Relaxed point defects in Mn3FeSi4 (R3)

Each is one defect in a periodic cell, named by the atoms that it adds and removes. Nearby atoms may have rearranged, and its site needn't be the most stable one. Unless it was free, the lattice is the bulk crystal's, which may come from another functional.

One interstitial H atom (Fe4HMn12Si16, net moment 28.1 μB), relaxed in r2SCAN with the lattice free:
33
Lattice="0.0022 -0.0005 -7.8159 -0.0035 -7.4116 -10.4217 -6.4221 3.6992 -10.4192" pbc="T T T"
Si -4.786 -3.536 -22.698
Si -6.386 -0.056 -21.668
Mn -5.691 -2.344 -20.842
Si -3.777 -3.4 -20.089
Fe -6.389 -0.064 -19.415
H -6.115 -1.739 -19.282
Mn -4.773 -2.01 -18.227
Si -1.67 -5.376 -17.528
Si -4.179 -4.343 -17.49
Si -4.781 0.169 -17.477
Si -3.164 -1.909 -16.456
Si -6.388 3.556 -16.454
Mn -2.469 -4.191 -15.639
Mn -5.483 -1.377 -15.621
Mn -5.674 1.349 -15.628
Si -3.766 0.298 -14.878
Si -0.6 -5.248 -14.781
Fe -3.172 -1.914 -14.204
Fe -6.384 3.653 -14.204
Mn -1.564 -3.855 -13.008
Mn -4.761 1.686 -13.025
Si -0.96 -6.192 -12.264
Si -1.574 -1.677 -12.271
Si -4.131 -0.636 -12.29
Si -3.169 1.799 -11.25
Mn -2.288 -3.21 -10.428
Mn -2.468 -0.482 -10.423
Mn -5.487 2.32 -10.432
Si -0.554 -1.536 -9.67
Fe -3.184 1.801 -9.002
Mn -1.543 -0.164 -7.81
Si -0.95 -2.508 -7.06
Mn -2.253 0.495 -5.224
